Relaxed structures: Hf6Sn2As

In Hf6Sn2As, every Hf atom was replaced by Sc, Ti, Nb or Ta. Each began in the structure of Hf6Sn2As, and the atoms and the lattice relaxed within its symmetry.

Hf6Sn2As (P-62m), relaxed in HSEsol:
{"group": "P-62m", "cell": {"a": 7.501, "c": 3.787}, "sites": [["As", "1b", 0, 0, 0.5], ["Hf", "3f", 0, 0.7514, 0], ["Hf", "3g", 0, 0.3943, 0.5], ["Sn", "2c", "1/3", "2/3", 0]]}

Sc6Sn2As (P-62m), relaxed in PBEsol:
{"group": "P-62m", "cell": {"a": 7.685, "c": 3.799}, "sites": [["As", "1b", 0, 0, 0.5], ["Sc", "3f", 0, 0.7445, 0], ["Sc", "3g", 0, 0.3907, 0.5], ["Sn", "2c", "1/3", "2/3", 0]]}

Sc6Sn2As (P-62m), relaxed in HSE06:
{"group": "P-62m", "cell": {"a": 7.697, "c": 3.899}, "sites": [["As", "1b", 0, 0, 0.5], ["Sc", "3f", 0, 0.744, 0], ["Sc", "3g", 0, 0.3887, 0.5], ["Sn", "2c", "1/3", "2/3", 0]]}

Sc6Sn2As (P-62m), relaxed in HSEsol:
{"group": "P-62m", "cell": {"a": 7.633, "c": 3.858}, "sites": [["As", "1b", 0, 0, 0.5], ["Sc", "3f", 0, 0.7437, 0], ["Sc", "3g", 0, 0.3885, 0.5], ["Sn", "2c", "1/3", "2/3", 0]]}

Ti6Sn2As (P-62m), relaxed in PBEsol:
{"group": "P-62m", "cell": {"a": 7.154, "c": 3.546}, "sites": [["As", "1b", 0, 0, 0.5], ["Sn", "2c", "1/3", "2/3", 0], ["Ti", "3f", 0, 0.7533, 0], ["Ti", "3g", 0, 0.3811, 0.5]]}

Ti6Sn2As (P-62m), relaxed in HSE06:
{"group": "P-62m", "cell": {"a": 7.118, "c": 3.625}, "sites": [["As", "1b", 0, 0, 0.5], ["Sn", "2c", "1/3", "2/3", 0], ["Ti", "3f", 0, 0.7567, 0], ["Ti", "3g", 0, 0.3843, 0.5]]}

Ti6Sn2As (P-62m), relaxed in HSEsol:
{"group": "P-62m", "cell": {"a": 7.065, "c": 3.587}, "sites": [["As", "1b", 0, 0, 0.5], ["Sn", "2c", "1/3", "2/3", 0], ["Ti", "3f", 0, 0.7562, 0], ["Ti", "3g", 0, 0.3844, 0.5]]}

Nb6Sn2As (P-62m), relaxed in PBEsol:
{"group": "P-62m", "cell": {"a": 7.464, "c": 3.394}, "sites": [["As", "1b", 0, 0, 0.5], ["Nb", "3f", 0, 0.7466, 0], ["Nb", "3g", 0, 0.3719, 0.5], ["Sn", "2c", "1/3", "2/3", 0]]}

Nb6Sn2As (P-62m), relaxed in HSE06:
{"group": "P-62m", "cell": {"a": 7.471, "c": 3.428}, "sites": [["As", "1b", 0, 0, 0.5], ["Nb", "3f", 0, 0.7485, 0], ["Nb", "3g", 0, 0.3682, 0.5], ["Sn", "2c", "1/3", "2/3", 0]]}

Nb6Sn2As (P-62m), relaxed in HSEsol:
{"group": "P-62m", "cell": {"a": 7.42, "c": 3.403}, "sites": [["As", "1b", 0, 0, 0.5], ["Nb", "3f", 0, 0.7481, 0], ["Nb", "3g", 0, 0.3692, 0.5], ["Sn", "2c", "1/3", "2/3", 0]]}

Ta6Sn2As (P-62m), relaxed in PBEsol:
{"group": "P-62m", "cell": {"a": 7.489, "c": 3.336}, "sites": [["As", "1b", 0, 0, 0.5], ["Sn", "2c", "1/3", "2/3", 0], ["Ta", "3f", 0, 0.7443, 0], ["Ta", "3g", 0, 0.3706, 0.5]]}

Ta6Sn2As (P-62m), relaxed in HSE06:
{"group": "P-62m", "cell": {"a": 7.509, "c": 3.364}, "sites": [["As", "1b", 0, 0, 0.5], ["Sn", "2c", "1/3", "2/3", 0], ["Ta", "3f", 0, 0.7458, 0], ["Ta", "3g", 0, 0.3681, 0.5]]}

Ta6Sn2As (P-62m), relaxed in HSEsol:
{"group": "P-62m", "cell": {"a": 7.456, "c": 3.34}, "sites": [["As", "1b", 0, 0, 0.5], ["Sn", "2c", "1/3", "2/3", 0], ["Ta", "3f", 0, 0.7455, 0], ["Ta", "3g", 0, 0.369, 0.5]]}

Nb6Sn2As (P-62m), held on the lattice of Hf6Sn2As, relaxed in r2SCAN:
{"group": "P-62m", "cell": {"a": 7.564, "c": 3.807}, "sites": [["As", "1b", 0, 0, 0.5], ["Nb", "3f", 0, 0.758, 0], ["Nb", "3g", 0, 0.3653, 0.5], ["Sn", "2c", "1/3", "2/3", 0]]}

Nb6Sn2As (P-62m), held on the lattice of Hf6Sn2As, relaxed in PBEsol:
{"group": "P-62m", "cell": {"a": 7.521, "c": 3.765}, "sites": [["As", "1b", 0, 0, 0.5], ["Nb", "3f", 0, 0.7574, 0], ["Nb", "3g", 0, 0.3667, 0.5], ["Sn", "2c", "1/3", "2/3", 0]]}

Nb6Sn2As (P-62m), held on the lattice of Hf6Sn2As, relaxed in HSE06:
{"group": "P-62m", "cell": {"a": 7.564, "c": 3.818}, "sites": [["As", "1b", 0, 0, 0.5], ["Nb", "3f", 0, 0.7594, 0], ["Nb", "3g", 0, 0.3619, 0.5], ["Sn", "2c", "1/3", "2/3", 0]]}

Nb6Sn2As (P-62m), held on the lattice of Hf6Sn2As, relaxed in HSEsol:
{"group": "P-62m", "cell": {"a": 7.501, "c": 3.788}, "sites": [["As", "1b", 0, 0, 0.5], ["Nb", "3f", 0, 0.7589, 0], ["Nb", "3g", 0, 0.3635, 0.5], ["Sn", "2c", "1/3", "2/3", 0]]}
